Relaxed structures: Fm-3m PbSe(110) on Pnma GeS(001)

3 cells of PbSe(110) on 2 of GeS(001), with [1-1-2] along [010]; the film is strained by −1.2% and −4.3% in the plane and +2.4% along its normal. The learned potential PET-MAD placed the film on the substrate, for up to three pairs of terminations. DFT then relaxed up to 6 Å on each side of the interface, with the rest of the substrate held and the rest of the film rigid, and the same atoms of each slab alone.

The interface (40 Ge, 33 Pb, 40 S and 33 Se atoms), relaxed in r2SCAN+rVV10:
146
Lattice="7.2042 0 0 0 10.5188 0 0 0 60.48" pbc="T T F"
Ge 2.708 0.469 6.985
Ge 6.31 0.469 6.985
S 0.908 1.477 8.255
S 4.51 1.477 8.255
S 2.705 8.924 8.269
S 6.307 8.924 8.269
Ge 0.899 3.919 8.743
Ge 4.501 3.919 8.743
Ge 0.903 9.251 9.864
Ge 4.505 9.251 9.864
S 2.7 3.632 10.322
S 6.302 3.632 10.322
S 0.902 6.888 10.447
S 4.505 6.888 10.447
Ge 2.708 1.262 11.051
Ge 6.31 1.262 11.051
Ge 2.705 6.58 12.039
Ge 6.307 6.58 12.039
S 0.909 1.608 12.638
S 4.511 1.608 12.638
S 2.702 8.924 12.746
S 6.304 8.924 12.746
Ge 0.9 3.96 13.295
Ge 4.503 3.96 13.295
Ge 0.9 9.219 14.342
Ge 4.503 9.219 14.342
S 2.702 3.664 14.89
S 6.304 3.664 14.89
S 0.9 6.854 14.951
S 4.503 6.854 14.951
Ge 2.702 1.299 15.5
Ge 6.304 1.299 15.5
Ge 2.702 6.559 16.546
Ge 6.304 6.559 16.546
S 0.9 1.595 17.095
S 4.503 1.595 17.095
S 2.702 8.924 17.156
S 6.304 8.924 17.156
Ge 0.9 3.96 17.704
Ge 4.503 3.96 17.704
Ge 0.9 9.219 18.751
Ge 4.503 9.219 18.751
S 2.702 3.664 19.3
S 6.304 3.664 19.3
S 0.9 6.854 19.36
S 4.503 6.854 19.36
Ge 2.702 1.299 19.909
Ge 6.304 1.299 19.909
Ge 2.702 6.559 20.956
Ge 6.304 6.559 20.956
S 0.9 1.595 21.504
S 4.503 1.595 21.504
S 2.702 8.924 21.565
S 6.304 8.924 21.565
Ge 0.9 3.96 22.114
Ge 4.503 3.96 22.114
Ge 0.9 9.219 23.16
Ge 4.503 9.219 23.16
S 2.704 3.677 23.718
S 6.304 3.662 23.719
S 4.493 6.848 23.802
S 0.891 6.851 23.798
Ge 2.72 1.327 24.366
Ge 6.302 1.309 24.427
Ge 2.689 6.514 25.375
Ge 6.293 6.486 25.386
S 0.946 1.589 25.984
S 4.479 1.595 26.008
S 2.694 8.926 25.987
S 6.274 8.926 26.056
Ge 0.761 3.925 26.696
Ge 4.691 3.912 26.754
Ge 4.439 9.217 27.605
Ge 0.926 9.32 27.551
S 4.563 6.785 28.147
S 2.692 3.724 28.225
S 0.85 6.842 28.179
S 6.366 3.407 28.307
Ge 2.705 5.852 29.227
Ge 6.41 7.522 29.755
Pb 6.181 0.314 31.318
Pb 1.495 3.778 31.272
Se 6.3 5.665 31.359
Se 1.432 9.085 31.423
Se 3.843 2.07 31.464
Pb 3.696 7.379 31.619
Se 0.209 2.048 33.378
Pb 2.619 0.349 33.451
Pb 4.977 3.732 33.505
Se 2.6 5.521 33.49
Pb 0.235 7.374 33.511
Se 5.112 9.208 33.521
Pb 6.276 0.336 35.792
Se 3.874 2.122 35.787
Pb 1.41 3.838 35.839
Se 6.256 5.599 35.839
Pb 3.858 7.347 35.843
Se 1.476 9.103 35.864
Pb 2.663 0.342 37.974
Se 0.262 2.095 37.974
Pb 5.065 3.849 37.974
Se 2.663 5.602 37.974
Pb 0.262 7.355 37.974
Se 5.065 9.108 37.974
Pb 6.265 0.342 40.198
Se 3.864 2.095 40.198
Pb 1.463 3.849 40.198
Se 6.265 5.602 40.198
Pb 3.864 7.355 40.198
Se 1.463 9.108 40.198
Pb 2.663 0.342 42.422
Se 0.262 2.095 42.422
Pb 5.065 3.849 42.422
Se 2.663 5.602 42.422
Pb 0.262 7.355 42.422
Se 5.065 9.108 42.422
Pb 6.265 0.342 44.645
Se 3.864 2.095 44.645
Pb 1.463 3.849 44.645
Se 6.265 5.602 44.645
Pb 3.864 7.355 44.645
Se 1.463 9.108 44.645
Pb 2.663 0.342 46.869
Se 0.262 2.095 46.869
Pb 5.065 3.849 46.869
Se 2.663 5.602 46.869
Pb 0.262 7.355 46.869
Se 5.065 9.108 46.869
Pb 6.268 0.344 48.99
Se 3.866 2.092 48.989
Pb 1.465 3.851 48.99
Se 6.268 5.598 48.989
Pb 3.867 7.357 48.99
Se 1.465 9.105 48.989
Se 0.267 2.094 51.433
Se 2.669 5.601 51.433
Se 5.07 9.107 51.433
Pb 2.666 0.34 51.453
Pb 5.068 3.846 51.453
Pb 0.265 7.353 51.453
Pb 6.261 0.352 53.398
Se 3.871 2.089 53.431
Pb 1.458 3.858 53.398
Se 6.272 5.595 53.431
Pb 3.86 7.365 53.398
Se 1.47 9.102 53.431

The strained slab of Fm-3m PbSe(110) alone (33 Pb and 33 Se atoms), relaxed in r2SCAN+rVV10:
66
Lattice="7.2042 0 0 0 10.5188 0 0 0 35.84" pbc="T T F"
Se 3.851 2.088 6.943
Se 6.257 5.592 6.942
Se 1.451 9.099 6.944
Pb 6.292 0.297 6.999
Pb 1.492 3.801 6.999
Pb 3.893 7.308 6.999
Pb 2.652 0.332 8.922
Pb 5.053 3.838 8.922
Pb 0.249 7.345 8.923
Se 0.241 2.085 8.957
Se 2.64 5.591 8.958
Se 5.042 9.098 8.958
Pb 6.243 0.337 11.366
Se 3.844 2.088 11.351
Pb 1.44 3.843 11.366
Se 6.246 5.594 11.351
Pb 3.842 7.349 11.366
Se 1.444 9.1 11.351
Pb 2.648 0.332 13.47
Se 0.246 2.085 13.47
Pb 5.049 3.838 13.47
Se 2.648 5.591 13.47
Pb 0.246 7.344 13.47
Se 5.049 9.098 13.47
Pb 6.25 0.332 15.694
Se 3.848 2.085 15.694
Pb 1.447 3.838 15.694
Se 6.25 5.591 15.694
Pb 3.848 7.344 15.694
Se 1.447 9.098 15.694
Pb 2.648 0.332 17.917
Se 0.246 2.085 17.917
Pb 5.049 3.838 17.917
Se 2.648 5.591 17.917
Pb 0.246 7.344 17.917
Se 5.049 9.098 17.917
Pb 6.25 0.332 20.141
Se 3.848 2.085 20.141
Pb 1.447 3.838 20.141
Se 6.25 5.591 20.141
Pb 3.848 7.344 20.141
Se 1.447 9.098 20.141
Pb 2.648 0.332 22.365
Se 0.246 2.085 22.365
Pb 5.049 3.838 22.365
Se 2.648 5.591 22.365
Pb 0.246 7.344 22.365
Se 5.049 9.098 22.365
Pb 6.252 0.334 24.485
Se 3.851 2.082 24.485
Pb 1.449 3.84 24.485
Se 6.252 5.588 24.485
Pb 3.851 7.346 24.485
Se 1.449 9.094 24.485
Pb 2.65 0.33 26.949
Se 0.251 2.084 26.929
Pb 5.052 3.836 26.949
Se 2.653 5.59 26.929
Pb 0.249 7.342 26.949
Se 5.054 9.096 26.929
Pb 6.245 0.342 28.894
Se 3.855 2.079 28.927
Pb 1.442 3.848 28.894
Se 6.256 5.585 28.927
Pb 3.844 7.354 28.894
Se 1.454 9.091 28.927
